Relaxed structures: amorphous As14Se73Te13

A learned potential made each cell by melting and quenching, and DFT then relaxed it at 0 K.

A cell of the glass, with its volume free (As14Se73Te13), relaxed in r2SCAN+rVV10:
100
Lattice="14.712 0 0 0 14.712 0 0 0 14.712" pbc="T T T"
Te 12.321 7.471 0.042
Se 3.83 3.889 0.499
Se 7.258 8.638 0.51
Se 3.745 10.246 0.47
Se 1.299 13.706 0.576
Se 10.547 0.761 0.761
Te 0.518 5.845 1.015
Se 8.323 14.673 1.128
Se 13.721 2.352 1.485
As 10.661 4.125 1.52
Se 10.459 6.574 1.506
Se 8.331 12.399 1.504
Se 13.269 9.202 1.747
Se 11.926 12.459 1.891
Se 3.592 1.047 1.961
Te 6.715 6.623 1.973
Se 0.884 8.981 1.962
Se 2.801 5.159 2.152
As 11.717 0.043 2.744
Se 0.53 13.832 2.842
Se 12.625 3.845 2.881
Se 4.757 7.559 3.224
Se 9.023 3.97 3.275
Se 5.141 2.146 3.419
Se 8.318 9.414 3.446
Se 3.992 12.767 3.615
Se 11.416 11.329 3.837
As 2.527 14.677 3.86
Te 8.924 12.121 4.117
Se 9.791 0.003 4.192
Se 6.627 0.572 4.206
Te 5.927 9.785 4.166
Se 0.83 3.325 4.472
Se 14.646 6.784 4.754
Se 10.109 5.389 4.889
Se 2.923 10.002 5.111
Se 13.886 10.35 5.528
Se 0.127 1.511 5.814
Se 6.574 5.677 5.794
Se 3.185 5.385 5.976
As 3.999 12.146 5.969
As 0.818 5.029 6.2
Se 7.201 3.514 6.313
Se 5.731 0.055 6.428
Te 11.529 14.129 6.498
Te 12.457 2.02 6.638
As 14.044 8.199 6.623
As 9.542 3.972 6.791
Se 6.457 10.046 6.783
Se 10.289 11.293 6.816
Se 2.26 13.401 6.84
Se 11.692 7.489 6.977
Se 2.337 8.953 7.142
Se 8.189 8.584 7.227
Se 7.561 13.805 7.464
Se 3.566 7.003 7.635
As 12.545 10.849 7.56
As 6.984 6.626 7.986
Se 12.738 5.855 8.309
Se 13.217 13.043 8.265
Se 8.911 0.884 8.356
Se 1.724 1.873 8.493
Se 9.117 5.611 8.493
Te 4.551 11.534 9.607
Se 2.456 12.94 9.596
Se 7.541 2.195 9.739
Se 0.172 3.122 9.703
Se 10.532 10.328 9.989
Se 4.701 4.081 10.112
Te 3.657 1.605 10.32
Se 13.155 6.807 10.402
Se 14.256 10.16 10.372
Se 10.91 12.569 10.585
Se 6.269 13.104 10.586
Se 11.266 3.925 10.725
Te 1.707 9.02 10.847
Se 11.672 0.809 11.202
Se 7.913 9.428 11.404
As 14.467 12.425 11.36
Te 14.373 1.39 11.547
Se 11.155 6.153 11.52
Te 3.302 5.51 11.605
As 8.077 1.045 11.821
Se 11.293 9.41 12.068
Se 1.998 12.534 12.14
Se 2.351 1.94 12.365
Se 9.561 12.576 12.61
As 11.324 2.635 12.712
Se 5.903 1.05 12.877
Te 6.158 8.277 12.872
Se 5.726 13.403 12.902
Se 4.565 10.374 13.017
Se 1.288 7.959 13.15
Se 8.907 2.752 13.246
As 9.372 10.317 13.21
Se 13.296 12.007 13.45
Se 4.767 5.467 13.721
Se 13.922 14.114 14.259
Se 14.664 3.775 14.463
As 1.401 9.993 14.522

A cell of the glass, with its volume free (As14Se73Te13), relaxed in r2SCAN+rVV10:
100
Lattice="14.7063 0 0 0 14.7063 0 0 0 14.7063" pbc="T T T"
As 5.123 2.899 0.207
Se 11.709 0.862 0.336
Se 13.199 12.356 0.445
Se 11.645 10.586 0.485
Se 9.095 3.514 0.608
Se 11.298 6.606 0.661
Se 0.434 9.334 0.758
Se 7.779 8.585 0.976
Se 2.178 12.322 1.059
Se 1.717 14.558 1.586
As 0.159 11.37 1.96
Se 7.401 0.494 2.128
Se 14.56 2.333 2.061
Se 10.976 3.892 2.062
Se 8.419 11.726 2.146
Se 5.871 4.08 2.233
Te 8.916 6.664 2.208
Se 12.592 7.42 2.422
Se 3.772 7.681 2.512
Se 10.453 10.625 2.516
Se 0.413 4.545 2.565
Te 1.252 8.059 2.856
As 9.258 13.869 2.974
Se 10.935 1.956 3.51
Se 5.076 9.353 3.49
Se 4.582 2.699 3.604
Se 4.555 13.479 3.74
As 2.599 0.137 3.879
Te 13.189 5.507 3.992
Se 7.264 6.014 4.367
Te 6.214 0.675 4.465
Se 1.679 12.959 4.991
Se 14.093 13.578 4.955
Se 3.898 5.901 5.192
Se 8.56 13.806 5.246
Se 13.495 9.778 5.392
Se 1.559 6.252 5.582
Te 10.502 3.083 5.718
Se 10.502 7.113 5.721
As 7.919 7.738 5.831
Se 9.995 11.346 5.839
Te 5.085 8.775 6.006
Se 7.971 3.005 6.091
Se 6.132 11.168 6.17
Se 1.211 2.609 6.594
Te 11.36 9.239 6.769
Se 4.51 4.476 6.998
Se 13.682 2.24 7.066
Se 13.608 13.101 7.175
Se 14.447 10.84 7.253
Se 1.534 7.693 7.459
Te 8.193 11.007 7.628
As 7.807 1.281 7.833
Se 4.117 0.982 7.902
Se 7.559 6.727 8.033
Se 12.972 4.203 8.221
As 9.618 5.514 8.211
Se 10.15 1.047 8.397
As 2.392 2.503 8.739
Se 4.237 10.262 8.818
Se 4.354 5.897 8.884
Se 2.036 6.128 9.156
Se 6.195 13.362 9.246
Se 11.222 7.007 9.346
Se 6.925 2.857 9.485
Se 12.01 11.662 9.777
As 4.036 14.293 9.865
Se 0.974 0.981 9.969
Se 1.266 11.887 9.982
Se 2.371 9.766 10.118
Se 5.904 11.251 10.225
Te 8.938 4.096 10.399
Te 12.7 3.447 10.627
Se 9.999 0.306 10.663
Se 13.918 8.85 10.685
Te 9.814 12.476 10.763
Te 8.016 8.265 11.217
Se 4.829 1.222 11.456
Se 0.132 4.248 11.707
As 11.089 6.697 11.732
As 12.973 10.781 11.803
As 1.366 2.163 12.053
Se 0.297 12.113 12.083
Se 7.508 6.032 12.366
Se 13.36 7.306 12.352
Se 10.189 8.836 12.389
Se 7.222 13.725 12.848
Se 5.229 8.893 12.9
Se 1.938 7.347 12.99
Se 14.349 0.913 13.187
Se 3.7 0.311 13.261
Se 6.902 3.065 13.381
Se 4.169 4.598 13.428
As 9.869 1.823 13.783
Se 5.252 13.168 13.821
Se 3.086 9.175 13.902
Se 2.191 5.542 14.456
Te 6.128 7.041 14.458
Se 8.867 14.386 14.489
As 13.356 2.594 14.64

A cell of the glass, with its volume free (As14Se73Te13), relaxed in r2SCAN+rVV10:
100
Lattice="14.5471 0 0 0 14.5471 0 0 0 14.5471" pbc="T T T"
Se 1.184 2.005 0.1
As 8.846 8.414 0.409
Se 8.686 11.531 0.465
As 11.229 1.638 0.621
Se 6.751 2.372 0.587
Se 1.923 10.443 0.628
Te 3.12 0.452 0.829
Te 3.955 6.612 1.041
Se 11.984 3.912 1.091
As 11.925 10.211 1.141
Se 14.401 7.053 1.198
Se 5.144 8.921 1.242
Se 10.704 12.361 1.238
Se 5.658 13.311 1.368
Te 9.692 4.785 1.784
Se 12.886 0.417 1.924
Se 0.508 11.796 1.899
Te 7.685 0.557 2.172
Se 10.411 8.751 2.263
Se 3.209 3.598 2.54
As 3.259 9.749 2.554
Se 2.501 7.469 3.028
Se 13.501 10.389 2.978
Se 5.573 4.058 3.135
Se 13.066 6.618 3.143
Se 5.734 11.787 3.1
Se 2.328 14.494 3.124
Se 9.83 2.01 3.347
Se 6.355 7.33 4.037
Se 2.396 2.268 4.165
As 14.503 5.089 4.296
Se 12.863 3.277 4.554
Se 8.804 13.389 4.709
Te 6.026 2.325 4.881
Se 5.005 13.168 5.005
Se 9.854 6.725 5.062
Se 11.841 13.789 5.078
Se 6.021 9.263 5.315
As 9.995 0.801 5.419
Se 7.685 5.923 5.422
Se 9.897 10.385 5.626
Se 2.054 9.329 5.746
Se 14.01 14.408 5.844
Se 1.253 11.545 6.137
As 14.29 2.229 6.16
Se 14.084 6.399 6.272
Te 13.364 10.85 6.332
Se 3.718 6.691 6.456
Se 4.431 3.266 6.681
Se 10.422 8.359 6.687
Se 5.739 11.983 6.837
As 4.15 8.994 6.919
Te 8.47 11.962 7.158
Se 9.135 3.741 7.338
Se 7.019 1.079 7.824
Se 0.604 5.017 7.84
Se 12.653 2.691 7.851
Se 5.7 4.599 8.153
Se 10.773 14.027 8.405
Te 7.241 7.927 8.475
As 2.518 6.319 8.553
Se 10.316 5.268 8.721
Se 1.291 8.397 8.763
Se 12.775 10.813 8.806
Se 1.365 1.097 8.954
As 7.458 3.11 9.006
Se 5.087 0.283 9.147
Se 8.038 10.239 9.228
Se 12.748 13.218 9.257
As 2.713 3.075 9.549
Se 13.754 1.613 9.714
Te 1.277 11.799 9.875
Se 8.626 6.336 9.957
Te 10.293 1.854 10.468
Se 4.56 1.911 10.747
Se 12.808 6.596 10.698
Se 5.151 11.698 10.784
Te 8.897 14.042 10.828
Se 3.226 13.076 10.955
Te 0.485 7.88 11.127
Se 1.152 3.668 11.29
Se 5.847 6.742 11.544
Se 4.178 8.339 12.005
Se 10.988 12.296 12.037
Se 0.065 12.096 12.202
Se 12.88 10.645 12.45
Te 2.29 5.584 12.487
Se 9.544 3.1 12.61
Se 12.761 5.261 12.613
As 9.004 11.058 12.576
Se 5.168 10.37 12.718
As 7.41 1.93 12.846
Se 9.987 8.877 12.9
Se 12.57 1.327 13.125
Se 4.116 3.866 13.415
Se 8.29 14.32 13.359
Se 5.962 5.38 13.514
Se 12.778 7.194 14.096
Se 9.127 6.073 14.216
As 14.198 0.174 14.449

A cell of the glass, with its volume free (As14Se73Te13), relaxed in r2SCAN+rVV10:
100
Lattice="14.5768 0 0 0 14.5768 0 0 0 14.5768" pbc="T T T"
Se 14.053 5.602 0.036
Se 10.8 12.711 0.147
As 5.021 3.652 0.156
Se 6.583 7.91 0.238
Se 1.942 8.65 0.153
Se 14.375 0.322 0.272
Se 3.126 2.214 0.318
Se 9.892 3.75 0.345
Se 12.859 2.129 0.514
Se 8.882 11.361 0.477
As 4.591 0.307 0.739
Se 6.546 1.62 0.732
Te 9.943 6.28 0.695
Se 5.749 9.935 0.909
Se 2.148 10.831 1.234
Se 14.374 3.737 1.421
As 3.767 6.49 1.855
Te 12.934 7.003 1.857
Se 12.292 10.26 2.285
Se 5.246 4.646 2.378
Se 0.644 7.9 2.977
Se 9.66 0.877 3.076
Se 9.07 5.999 3.118
Se 12.032 12.511 3.135
Se 1.912 5.941 3.338
Se 2.946 13.888 3.349
Te 4.903 9.524 3.354
As 7.727 2.25 3.519
As 11.306 2.648 3.469
Se 8.992 8.306 3.528
Se 13.249 1.183 3.551
As 4.244 1.4 3.776
Te 5.777 12.11 3.836
Se 8.313 11.606 4.101
Te 11.389 8.911 4.246
Se 6.402 0.57 4.667
Te 0.704 11.461 4.673
Se 5.921 6.53 5.265
Se 12.906 12.129 5.291
Se 8.581 3.48 5.499
Se 5.061 4.278 5.609
Te 1.774 14.018 5.614
Se 3.038 1.906 5.748
Se 10.844 2.914 5.845
Se 13.674 1.016 5.926
Se 8.478 10.433 6.118
Se 9.725 13.794 6.247
Se 14.191 3.146 6.517
Se 14.312 6.719 6.778
Se 8.899 6.731 7.182
Se 2.14 9.307 7.255
As 8.09 12.435 7.45
As 12.169 6.041 7.546
Te 4.522 12.723 7.46
As 5.535 6.989 7.603
Se 5.527 9.408 7.574
Se 5.774 3.718 7.743
Se 10.866 8.104 7.725
Se 3.138 6.523 7.837
Se 10.838 0.143 8.09
Se 5.182 0.511 8.102
Se 13.17 9.844 8.242
As 0.319 8.311 8.577
Se 9.033 4.961 8.714
Se 0.161 13.063 8.691
Se 1.487 0.482 8.777
Se 3.561 4.236 8.845
Se 7.439 0.539 8.854
Se 11.491 12.67 9.01
As 3.684 9.272 9.152
Se 9.302 11.837 9.454
Te 0.133 2.499 9.612
Se 13.161 5.63 9.786
Te 3.725 11.827 9.943
Se 7.256 5.086 10.263
Se 0.644 11.981 10.674
Te 11.655 9.155 10.845
Se 3.854 4.448 11.07
Se 6.401 8.645 11.089
As 7.361 14.071 11.054
Se 10.773 3.341 11.275
Se 11.465 5.663 11.365
Se 9.606 0.378 11.594
Se 5.567 0.925 11.818
Se 1.178 2.406 11.983
Se 13.067 12.138 11.983
Se 6.563 10.709 12.108
Se 13.54 8.527 12.321
Se 8.153 5.732 12.387
Se 0.144 0.329 12.535
Se 9.695 8.716 12.586
As 8.841 3.44 12.729
As 8.962 10.947 12.679
Te 4.97 7.096 12.815
Se 3.236 9.004 12.754
Se 4.668 13.784 13.132
Se 14.016 10.71 13.502
Se 1.943 12.26 14.079
Te 9.629 0.325 14.16
Se 3.03 5.532 14.338

A cell of the glass, with its volume free (As14Se73Te13), relaxed in r2SCAN+rVV10:
100
Lattice="14.6132 0 0 0 14.6132 0 0 0 14.6132" pbc="T T T"
Se 7.031 2.228 0.085
Se 5.701 8.877 0.39
Se 2.308 11.188 0.396
Se 12.931 10.834 0.455
Se 13.918 14.01 0.519
Se 8.178 12.054 0.613
Se 6.697 5.798 1.046
As 1.296 0.33 1.32
Se 3.765 3.182 1.338
Te 14.611 3.357 1.256
Te 13.258 5.722 1.666
Se 12.375 8.945 1.724
Se 1.325 9.595 1.766
As 6.149 3.588 1.925
Te 2.164 5.096 1.971
Se 10.416 13.369 1.952
Se 5.252 13.653 2.08
Se 6.667 11.826 2.417
As 10.157 9.629 2.554
Se 1.909 13.13 2.804
Se 9.021 3.81 3.031
Te 14.039 12.363 2.961
Se 12.106 2.056 3.19
Te 7.051 7.004 3.301
Se 3.922 7.15 3.287
As 3.01 9.351 3.449
Se 6.112 0.757 3.501
Se 9.57 6.251 3.564
Se 10.886 11.671 3.589
Te 10.174 0.528 3.796
Se 13.918 1.407 4.556
Se 4.206 1.577 4.601
Se 10.332 8.614 4.643
Te 0.269 5.57 4.66
Se 5.999 5.227 4.863
Se 1.11 8.955 4.951
Se 12.532 5.173 5.227
Se 0.249 11.147 5.24
Te 7.975 3.601 5.316
Se 7.545 10.446 5.392
Se 5.339 11.582 5.418
Se 1.433 3.767 6.147
Se 2.517 13.379 6.059
Se 10.724 2.402 6.502
Se 12.81 13.768 6.548
Se 4.152 0.458 6.644
Se 8.462 13.952 6.675
As 13.016 1.53 6.83
As 3.048 5.393 6.764
Se 4.165 10.194 6.852
As 10.002 12.028 7.114
Te 9.866 6.21 7.188
As 13.318 7.81 7.398
Se 7.643 9.494 7.477
Se 9.332 1.058 7.934
Se 4.448 3.825 8.011
Se 14.23 9.887 8.249
As 1.484 13.224 8.204
Se 1.579 1.006 8.533
Se 11.708 12.952 8.488
Se 1.985 6.718 8.594
Se 11.209 7.889 8.567
As 5.107 11.532 8.633
Se 14.357 6.182 8.868
Se 8.833 11.023 8.941
Se 9.383 4.48 9.048
Se 5.362 5.605 9.229
Se 14.216 1.158 9.799
Se 3.238 12.582 9.799
Se 6.857 14.566 10.169
Se 6.82 8.535 10.445
Se 0.084 9.747 10.536
Se 4.907 9.962 10.465
Te 6.527 2.439 10.806
Se 8.519 5.768 10.811
Se 11.971 3.737 10.963
Se 3.816 5.645 11.041
Se 13.141 11.281 11.455
As 8.406 9.588 12.015
Se 11.282 14.466 11.967
Te 0.038 14.552 11.997
Se 9.61 12.783 12.188
As 10.037 3.046 12.334
As 10.426 6.419 12.275
Se 7.502 13.809 12.293
Se 0.291 5.39 12.56
Se 13.615 3.451 12.664
Se 1.878 1.546 12.871
Se 2.128 9.924 12.923
Se 5.349 2.03 13.008
As 4.711 7.819 12.97
Se 11.757 10.202 12.961
Se 5.071 5.429 13.059
Se 8.768 7.761 13.523
Te 6.456 10.804 13.512
Se 2.42 7.741 13.655
Se 11.064 1.354 13.751
Te 13.508 7.099 13.835
Se 10.184 4.741 14.027
Se 2.986 14.58 14.187

A cell of the glass, with its volume free (As14Se73Te13), relaxed in r2SCAN+rVV10:
100
Lattice="14.6932 0 0 0 14.6932 0 0 0 14.6932" pbc="T T T"
Se 7.499 10.184 0.006
As 4.092 12.734 0.112
Se 1.748 13.283 0.105
Se 11.629 9.932 0.161
As 10.633 3.934 0.268
Se 0.146 1.706 0.441
Se 10.653 0.173 0.577
Se 0.68 5.13 0.81
Se 6.367 5.219 0.984
Se 8.133 6.753 1.206
As 2.992 5.649 1.281
As 14.689 8.256 1.55
Se 4.946 2.172 1.644
Se 4.026 10.888 1.637
Se 14.165 14.546 1.692
Te 8.959 1.466 1.979
Se 12.23 4.24 2.021
As 6.435 10.782 2.12
Se 0.895 3.216 2.177
Se 0.024 10.593 2.179
Se 12.037 0.252 2.533
As 6.594 3.503 2.724
Se 5.862 8.559 2.788
Se 12.961 7.547 3.099
Se 2.742 7.116 3.244
Se 8.214 14.189 3.547
Se 10.76 4.835 3.742
Se 9.233 9.765 3.706
As 7.658 8.083 4.34
Se 13 9.377 4.504
Se 2.504 13.468 4.539
Se 5.012 3.714 4.575
As 1.838 5.383 4.679
Se 10.582 2.851 4.998
Se 11.15 12.419 5.03
Se 4.645 14.306 5.068
Se 13.824 14.236 5.225
Se 7.486 0.835 5.265
Te 1.215 0.95 5.366
Te 3.176 9.877 5.446
As 5.352 5.896 5.533
Se 5.631 10.939 5.635
Te 8.848 11.54 5.657
Se 14.669 6.297 5.995
Se 14.266 3.241 6.116
Te 0.279 8.832 6.174
Se 9.643 6.897 6.371
Se 6.779 9.052 6.407
Se 3.208 5.804 6.601
As 11.996 3.727 6.764
Se 12.442 11.465 6.792
Se 10.859 0.256 6.92
Se 8.464 4.897 6.899
Se 4.81 13.767 7.384
Se 11.728 7.066 7.476
As 13.642 13.468 7.538
Se 6.368 5.515 7.727
Se 1.125 12.36 7.652
Te 8.562 14.101 7.683
Se 3.384 8.793 7.758
Se 4.623 2.627 8.29
Se 11.293 2.087 8.392
Se 3.423 0.559 8.509
Te 0.393 2.6 9.036
Se 11.793 8.823 9.008
Se 3.727 10.624 9.219
Se 6.064 10.957 9.326
Se 0.605 6.573 9.504
Se 0.503 11.031 9.464
Se 9.626 12.574 9.612
Se 13.849 4.679 9.796
Se 3.807 3.748 10.144
Se 7.346 2.864 10.374
As 8.112 8.094 10.437
Te 11.626 7.51 11.189
Se 6.622 9.793 11.28
Se 3.163 12.976 11.342
Se 1.019 1.811 11.448
Se 0.818 12.44 11.38
Se 9.623 14.045 11.42
Se 12.559 11.541 11.607
Se 11.857 2.483 11.766
As 5.507 3.295 11.846
Se 6.992 6.423 11.802
Te 1.009 7.458 11.817
Te 8.662 4.506 11.875
Te 13.568 0.574 12.014
Se 9.716 8.937 12.021
Se 3.397 6.58 12.453
Se 4.774 1.108 12.569
Se 4.137 11.406 12.776
Se 7.859 13.506 12.861
Se 12.365 4.191 13.303
As 12.593 11.953 13.82
Se 13.268 8.394 14.226
Se 9.907 6.192 14.425
Te 0.594 11.018 14.374
Te 6.485 1.075 14.508
Se 3.353 7.6 14.552
Se 8.784 12.144 14.63
